Relaxed surfaces of ZnAg2F4 (Pbca)

Miller indices refer to the conventional cell with roughly a = 5.5 Å, b = 5.7 Å, c = 12.0 Å. A slab's termination, or an adsorbate's site, needn't be the most stable one. Unless it was free, the lattice is the bulk crystal's, which may come from another functional.

A (001) slab (8 Ag, 16 F and 4 Zn atoms), relaxed in r2SCAN:
28
Lattice="5.4653 0 0 0 5.4483 0 0 0 24.7838" pbc="T T F"
F 0.329 2.591 7.206
F 2.404 5.315 7.206
Ag 0.073 0.21 7.263
Ag 2.659 2.934 7.263
F 3.759 1.693 8.899
F 4.439 4.417 8.899
Zn 5.454 2.72 9.197
Zn 2.744 5.444 9.197
F 1.062 1.057 9.558
F 1.67 3.781 9.558
F 3.123 0.094 11.193
F 5.075 2.818 11.193
Ag 2.634 2.531 11.312
Ag 0.099 5.255 11.312
Ag 5.366 2.531 13.471
Ag 2.832 5.255 13.471
F 0.39 0.094 13.591
F 2.343 2.818 13.591
F 3.795 1.057 15.226
F 4.403 3.781 15.226
Zn 2.721 2.72 15.587
Zn 0.011 5.444 15.587
F 1.026 1.693 15.885
F 1.706 4.417 15.885
Ag 2.806 0.21 17.52
Ag 5.392 2.934 17.52
F 3.061 2.591 17.578
F 5.137 5.315 17.578

A (113) slab (32 Ag, 64 F and 16 Zn atoms), relaxed in r2SCAN with the first 44 atoms held:
112
Lattice="7.7171 0 0 3.8946 17.1585 0 0 0 25.816" pbc="T T F"
F 9.647 9.642 11.02
F 3.841 1.205 11.151
Ag 3.814 3.594 11.396
Ag 7.665 3.589 11.402
Zn 1.911 0.77 11.484
Zn 5.77 0.77 11.484
Ag 1.883 6.575 11.517
Ag 5.749 6.58 11.511
Zn 3.859 9.349 11.484
Zn 7.717 9.349 11.484
Ag 5.834 12.124 11.45
Ag 9.685 12.118 11.456
Ag 3.903 15.104 11.572
Ag 7.77 15.11 11.566
F 7.699 0.335 11.817
F 5.787 9.057 11.947
F 5.887 2.307 12.801
F 3.313 7.977 12.842
F 7.782 10.922 12.762
F 6.339 16.555 12.844
F 1.846 2.184 12.935
F 7.823 5.296 12.92
F 3.741 10.799 12.896
F 9.717 13.911 12.881
F 8.251 8.118 12.974
F 5.676 13.788 13.015
F 9.119 16.699 12.972
F 3.782 5.174 13.054
F 5.776 7.039 13.869
F 3.865 15.761 13.999
Ag 7.661 0.991 14.244
Ag 3.794 0.986 14.25
Zn 3.847 6.746 14.332
Zn 7.705 6.746 14.332
Ag 5.814 9.515 14.304
Ag 9.681 9.521 14.299
Zn 5.794 15.325 14.332
Zn 9.652 15.325 14.332
Ag 1.879 3.977 14.36
Ag 5.729 3.971 14.366
Ag 3.899 12.507 14.414
Ag 7.75 12.501 14.42
F 7.723 14.89 14.665
F 1.917 6.454 14.796
F 4.14 10.137 7.701
F 8.005 13.804 7.712
F 4.092 15.693 7.775
F 2.31 1.278 7.876
F 6.03 5.413 7.87
F 2.054 7.057 7.917
F 7.973 3.473 8.169
F 4.144 3.271 8.258
Ag 4.055 6.255 8.271
F 5.784 12.405 8.268
Ag 9.902 14.751 8.267
Ag 6.106 14.889 8.364
F 9.607 11.591 8.482
Zn 2.197 3.071 8.626
Ag 9.77 9.164 8.595
Zn 6.024 3.623 8.684
Zn 3.927 11.814 8.656
Zn 7.707 12.149 8.743
Ag 3.943 0.102 8.814
Ag 7.825 0.524 8.793
Ag 5.653 8.844 8.841
Ag 8.094 5.895 9.001
F 2.356 4.73 9.745
F 7.311 10.492 9.746
F 6.203 1.93 9.762
F 3.593 13.382 9.824
F 7.433 7.843 10.135
F 9.478 16.402 10.141
F 3.873 7.763 10.242
F 5.804 16.364 10.204
F 1.408 2.225 10.258
F 4.416 10.782 10.273
F 5.753 4.574 10.428
F 7.763 13.167 10.431
F 3.801 2.928 15.385
F 5.811 11.521 15.388
F 7.147 5.313 15.543
F 7.691 8.333 15.573
F 10.156 13.871 15.558
F 9.655 16.89 15.612
F 4.13 8.252 15.68
F 5.98 16.852 15.675
F 7.97 2.713 15.992
F 4.253 5.603 16.07
F 9.208 11.366 16.071
F 5.361 14.165 16.054
Ag 3.47 10.201 16.815
Ag 5.911 7.251 16.975
Ag 3.739 15.571 17.023
Ag 7.621 15.993 17.002
Zn 3.857 3.946 17.073
Zn 5.54 12.472 17.132
Zn 7.637 4.281 17.16
Ag 1.794 6.931 17.221
Zn 9.367 13.024 17.19
F 1.957 4.505 17.334
Ag 5.457 1.206 17.452
Ag 1.661 1.344 17.549
F 5.78 3.69 17.548
Ag 7.509 9.84 17.545
F 3.59 12.622 17.647
F 7.42 12.824 17.558
F 9.51 9.038 17.899
F 5.534 10.682 17.946
F 9.253 14.818 17.94
F 7.471 0.403 18.041
F 3.559 2.291 18.104
F 7.423 5.958 18.115

A (013) slab (32 Ag, 64 F and 16 Zn atoms), relaxed in r2SCAN with the first 38 atoms held:
112
Lattice="5.4653 0 0 0 20.6779 0 0 0 28.0633" pbc="T T F"
Ag 2.738 11.72 11.493
Ag 2.727 8.169 11.628
F 0.129 18.495 11.621
F 4.48 15.908 12.053
F 0.985 5.45 12.206
F 3.718 6.172 12.52
F 1.748 16.392 12.673
Ag 5.46 3.453 13.098
F 2.861 13.805 13.105
F 2.861 3.525 13.151
Zn 0 6.888 13.197
F 2.604 10.251 13.244
Ag 5.46 13.874 13.162
Zn 0 17.227 13.197
Ag 0.006 20.58 13.233
Ag 0.006 10.323 13.297
F 2.604 20.649 13.289
F 3.718 18.061 13.721
F 1.748 7.603 13.874
F 4.48 8.325 14.189
F 0.985 18.546 14.342
Ag 2.738 5.606 14.767
F 5.337 5.678 14.819
Ag 2.738 16.027 14.83
F 5.337 15.958 14.774
Ag 2.727 2.055 14.902
Zn 2.733 9.041 14.866
F 0.129 12.404 14.912
Zn 2.733 19.38 14.866
F 0.129 2.124 14.958
Ag 2.727 12.476 14.965
F 4.48 20.214 15.39
F 0.985 9.757 15.543
F 3.718 10.479 15.858
F 1.748 0.021 16.011
Ag 5.46 7.759 16.435
F 2.861 18.111 16.442
Ag 0.006 4.209 16.57
F 2.508 19.719 7.331
F 1.886 9.485 7.428
Zn 2.817 10.791 8.339
Ag 3.014 14.3 8.303
Zn 2.815 0.487 8.431
Ag 2.666 3.957 8.366
F 4.493 11.638 8.435
F 1.104 1.363 8.518
F 0.351 4.227 8.529
F 5.332 14.471 8.463
F 3.926 2.016 8.604
Ag 2.139 7.665 8.724
F 4.515 7.829 8.676
F 1.745 12.37 8.687
Ag 2.397 18.012 8.714
F 4.811 18.154 8.666
Ag 0.173 19.935 9.639
Zn 0.118 2.636 9.694
Ag 0.073 9.548 9.662
Zn 0.064 12.925 9.686
F 2.673 16.116 9.848
F 2.698 5.803 9.858
Ag 5.403 6.136 9.881
Ag 0.079 16.402 9.862
F 2.77 9.858 10.074
F 2.979 20.318 10.185
F 3.799 13.545 10.576
F 1.807 3.169 10.668
F 4.469 3.806 10.923
F 1.047 14.123 11.016
F 0.033 1.112 11.094
F 0.215 11.43 11.078
Zn 2.738 4.721 11.53
Zn 2.756 15.028 11.533
F 0.15 8.144 11.645
Ag 2.654 18.485 11.587
Ag 3.195 1.524 11.698
F 2.882 7.784 16.419
Ag 0.462 14.405 16.365
Zn 0.024 0.901 16.53
Zn 0.005 11.208 16.533
Ag 5.387 18.121 16.476
F 3.78 1.806 17.047
F 2.948 4.498 16.986
F 2.766 14.816 16.97
F 1.736 12.123 17.14
F 4.54 12.76 17.396
F 1.067 2.384 17.488
F 0.246 16.289 17.878
F 0.037 6.071 17.99
Ag 2.67 9.792 18.182
F 5.43 10.126 18.205
Ag 2.812 20.204 18.202
F 5.406 20.491 18.215
Zn 2.796 3.004 18.377
Ag 2.806 6.381 18.401
Zn 2.851 13.293 18.369
Ag 2.906 16.671 18.424
Ag 4.872 8.264 19.339
Ag 5.129 18.594 19.35
F 4.478 3.559 19.376
F 1.782 8.1 19.387
F 2.078 18.453 19.397
F 3.084 11.701 19.535
F 1.193 13.912 19.459
F 3.837 14.565 19.546
F 2.6 1.458 19.6
F 1.76 4.29 19.629
Zn 0.082 15.441 19.632
Zn 0.085 5.138 19.724
Ag 5.398 11.971 19.697
Ag 0.281 1.628 19.76
F 4.618 6.444 20.635
F 5.24 16.887 20.732
